Relaxed surfaces of Hg2SiGeGa4P8 (P2)

Miller indices refer to the conventional cell with roughly a = 5.6 Å, b = 10.8 Å, c = 5.6 Å, beta = 90.0°. A slab's termination, or an adsorbate's site, needn't be the most stable one. Unless it was free, the lattice is the bulk crystal's, which may come from another functional.

A (021) slab (12 Ga, 3 Ge, 6 Hg, 24 P and 3 Si atoms), relaxed in r2SCAN with the first 16 atoms held:
48
Lattice="5.5152 0 0 0.0109 15.6167 0 0 0 24.1223" pbc="T T F"
P 4.105 3.836 10.972
Hg 2.763 5.955 11.034
P 4.231 7.971 11.048
Ga 2.766 9.867 11.026
P 4.017 0.125 11.136
Si 2.76 2.018 11.068
P 4.149 11.835 11.074
Ga 2.768 13.748 11.05
P 1.301 9.904 12.922
Ga 0.003 0.138 13.007
P 1.503 2.009 12.962
Hg 0.005 4.013 13.038
Ge 0.008 7.947 13.007
Ga 0.011 11.872 12.986
P 1.387 13.784 12.962
P 1.421 6.082 13.15
P 4.145 15.277 6.666
P 4.42 4.069 7.002
P 4.18 7.876 7.048
P 4.286 11.768 7.087
Hg 3.239 1.884 7.334
Ga 3.123 9.825 7.632
Si 3.172 13.621 7.612
Ga 3.105 5.89 7.673
Hg 5.407 0.031 8.984
P 1.228 5.894 9.044
Ga 5.48 7.88 9.021
Ge 5.5 3.898 9.051
P 1.364 9.79 9.107
Ga 0.046 11.749 9.122
P 1.485 13.64 9.07
P 1.441 2.051 9.176
P 4.133 0.21 14.933
P 4.109 7.873 14.948
P 4.208 11.952 14.939
Ga 2.81 13.872 14.91
Ga 2.728 2.12 15.011
P 3.961 4.133 15.016
Si 2.736 6.057 15.026
Hg 2.63 9.947 15.108
Ga 0.356 4.105 16.343
Ga 0.375 0.179 16.409
Ge 0.406 11.975 16.485
Hg 0.446 8.083 16.707
P 1.425 2.129 16.982
P 1.687 5.913 16.99
P 1.587 13.889 16.975
P 1.403 10.245 17.448

A (021) slab (12 Ga, 3 Ge, 6 Hg, 24 P and 3 Si atoms), relaxed in r2SCAN with the first 16 atoms held:
48
Lattice="5.5152 0 0 0.0109 15.6167 0 0 0 24.0607" pbc="T T F"
P 1.295 5.879 10.972
Ga 0.005 7.846 11.036
P 1.382 9.758 11.013
P 1.509 13.6 11.012
Ge 0.003 3.922 11.057
Ga 0.008 11.729 11.058
Hg 0.011 15.604 11.088
P 1.415 2.057 11.2
P 4.105 3.836 12.925
Si 2.76 2.018 13.021
Hg 2.763 5.955 12.987
P 4.231 7.971 13
Ga 2.766 9.867 12.979
P 4.149 11.835 13.026
Ga 2.768 13.748 13.003
P 4.017 0.125 13.088
P 1.186 1.852 6.783
P 1.637 9.534 6.911
P 1.588 5.771 6.99
P 1.659 13.781 7.154
Hg 0.388 11.581 7.461
Ga 0.38 3.886 7.562
Ga 0.422 7.712 7.612
Ge 0.316 15.569 7.677
Hg 2.644 1.967 8.914
Ga 2.769 5.873 9.049
Ga 2.702 9.745 9.006
P 4.026 15.465 9.047
P 4.187 3.945 9.125
P 4.124 7.831 9.133
P 4.046 11.717 9.142
Si 2.771 13.569 9.111
P 1.466 2.004 14.883
P 1.334 9.915 14.92
P 1.372 13.759 14.905
Ga 0.009 0.101 14.994
Ge 0.018 8.005 14.966
Ga 5.466 11.851 15.037
P 1.321 6.053 15.08
Hg 5.417 3.968 15.159
Si 3.08 5.982 16.378
Ga 3.19 13.874 16.432
Ga 3.151 2.087 16.479
Hg 3.169 9.984 16.634
P 4.327 7.718 16.963
P 4.354 0.198 17.058
P 4.41 12.051 17.137
P 3.91 4.144 17.259

A (101) slab (12 Ga, 3 Ge, 6 Hg, 24 P and 3 Si atoms), relaxed in r2SCAN with the first 16 atoms held:
48
Lattice="7.8606 0 0 0 10.8701 0 0 0 24.2143" pbc="T T F"
P 5.918 6.704 11.004
Hg 0 0.018 11.105
P 2.114 1.358 11.082
P 5.747 1.358 11.128
Ga 0 5.381 11.105
Ga 3.93 5.369 11.105
Si 3.93 10.863 11.105
P 1.943 6.704 11.206
P 3.871 9.528 12.933
P 0.003 4.033 13.038
Ga 1.997 2.694 13.072
Ga 5.928 2.685 13.072
P 3.992 4.033 13.106
Ge 1.997 8.128 13.072
Hg 5.928 8.098 13.072
P 0.124 9.528 13.211
P 1.907 6.665 6.66
P 6.072 1.584 7.033
P 1.704 1.419 7.081
P 5.84 6.933 7.108
Hg 3.936 0.406 7.489
Ga 3.826 5.755 7.546
Ga 0.006 5.724 7.596
Si 7.754 0.374 7.725
Hg 2.001 7.899 8.92
P 7.801 9.434 8.977
Ga 1.94 2.668 9.09
Ga 5.86 2.708 9.129
P 3.878 4.043 9.12
Ge 5.85 8.135 9.118
P 7.857 4.015 9.216
P 3.963 9.497 9.271
Si 0.086 0.001 15.048
P 1.94 1.298 15.037
P 6.085 1.287 14.958
P 2.03 6.737 14.976
Ga 0.075 5.384 15.05
Ga 3.95 5.352 15.099
P 5.924 6.682 15.166
Hg 4.023 10.704 15.248
Ga 6.032 3.049 16.495
Ga 1.963 3.049 16.554
Ge 5.892 8.5 16.573
Hg 2.071 8.502 16.773
P 7.763 9.795 17.016
P 3.99 4.06 17.086
P 0.07 4.242 17.147
P 4.174 9.508 17.572

A (10-1) slab (12 Ga, 3 Ge, 6 Hg, 24 P and 3 Si atoms), relaxed in r2SCAN with the first 16 atoms held:
48
Lattice="7.8682 0 0 0 10.8701 0 0 0 24.2023" pbc="T T F"
P 5.977 9.528 11
Hg 3.87 0.018 11.089
P 1.937 4.033 11.06
P 5.802 4.033 11.118
Ga 3.87 5.381 11.089
Ga 7.804 5.369 11.089
Si 7.804 10.863 11.089
P 1.762 9.528 11.178
P 7.751 1.358 12.905
P 3.737 6.704 13.03
Ga 1.871 2.694 13.054
Ga 5.805 2.685 13.054
P 0.004 6.704 13.078
Ge 1.871 8.128 13.054
Hg 5.805 8.098 13.054
P 3.858 1.358 13.203
P 2.148 9.555 6.603
P 5.878 3.834 7.029
P 1.928 3.985 7.082
P 5.63 9.268 7.097
Hg 7.845 10.482 7.357
Ga 7.781 5.016 7.612
Si 3.819 10.481 7.612
Ga 3.964 5.011 7.676
P 3.867 1.38 8.948
Hg 1.974 8.3 8.887
Ga 1.886 2.702 9.075
Ga 5.884 2.676 9.115
P 7.808 6.769 9.119
Ge 5.899 8.112 9.114
P 7.834 1.317 9.242
P 3.979 6.783 9.202
P 5.805 4.059 14.94
P 1.811 4.031 15.026
Ga 3.798 5.358 15.027
P 1.97 9.545 14.955
Si 3.799 10.864 15.041
Ga 7.747 5.411 15.077
P 5.698 9.619 15.125
Hg 7.816 0.202 15.223
Ge 5.681 7.756 16.443
Ga 5.821 2.346 16.548
Ga 1.763 2.316 16.595
Hg 1.88 7.696 16.667
P 3.786 1.129 16.99
P 3.969 6.459 17.133
P 7.55 6.656 17.09
P 7.716 1.418 17.501

A (001) slab (8 Ga, 2 Ge, 4 Hg, 16 P and 2 Si atoms), relaxed in r2SCAN with the first 12 atoms held:
32
Lattice="5.5152 0 0 0 10.8701 0 0 0 25.3526" pbc="T T F"
P 4.105 1.342 11.112
P 1.295 4.166 11.22
P 1.503 9.512 11.185
P 4.144 6.837 11.32
Hg 2.763 2.772 12.676
Ga 0.005 5.489 12.676
Ga 2.763 8.185 12.676
Hg 0.005 10.852 12.676
P 1.382 6.837 14.033
P 4.231 4.166 14.133
P 1.421 1.342 14.241
P 4.023 9.512 14.168
Hg 0.003 0.014 7.909
Ga 0.035 5.48 8.248
P 4.001 3.926 8.423
P 1.55 7.036 8.372
P 1.703 1.579 8.526
P 3.809 9.331 8.474
Si 2.793 10.862 9.841
Ge 0.021 2.716 9.855
Ga 2.739 5.51 9.874
Ga 5.487 8.215 9.861
Si 2.775 0.03 15.486
Ge 0.037 2.753 15.522
Ga 2.737 5.455 15.499
Ga 5.507 8.164 15.477
P 4.358 1.075 16.821
P 1.098 4.353 16.937
P 1.301 9.768 16.877
P 4.335 6.63 16.983
Ga 2.848 8.214 17.08
Hg 2.737 2.713 17.453

A (120) slab (12 Ga, 3 Ge, 6 Hg, 24 P and 3 Si atoms), relaxed in r2SCAN with the first 16 atoms held:
48
Lattice="5.6063 0 0 -0.0107 15.4864 0 0 0 23.9799" pbc="T T F"
P 4.14 11.643 10.941
Ga 2.798 5.819 11.05
P 4.243 7.739 11.038
Ga 2.795 9.661 11.02
Ge 2.792 13.561 11.049
P 4.041 0.065 11.054
Si 2.8 1.959 11.061
P 4.111 3.814 11.151
P 1.49 2.021 12.917
Hg 0 0.013 13.015
Ga -0.003 3.849 12.979
P 1.353 5.78 12.969
Ga -0.005 7.705 12.963
P 1.45 9.554 13
Hg -0.008 11.576 12.963
P 1.555 13.538 13.039
P 4.115 0.114 6.685
P 4.065 4.004 6.786
P 4.337 11.635 6.965
P 4.275 7.685 7.06
Ge 3.187 2.003 7.6
Ga 3.158 9.717 7.634
Ga 3.178 13.606 7.573
Si 3.165 5.845 7.667
Hg 5.455 15.477 8.936
Hg 5.491 3.906 9.041
Ga 5.565 11.621 9.018
P 1.474 5.889 9.071
Ga -0.001 7.762 9.076
P 1.344 9.691 9.106
P 1.412 13.501 9.125
P 1.541 1.96 9.177
P 4.144 7.719 14.838
P 4.217 3.843 14.891
Ga 2.793 1.925 14.964
Ga 2.761 5.764 14.955
Ge 2.753 9.622 14.991
P 4.023 11.618 14.955
Si 2.759 13.502 14.978
P 4.044 15.389 15.007
Ga 0.348 15.467 16.282
Ga 0.408 3.849 16.365
Hg 0.364 7.63 16.516
Hg 0.322 11.429 16.518
P 1.583 13.618 16.844
P 1.469 1.889 16.907
P 1.704 5.588 17.042
P 1.831 9.576 17.095
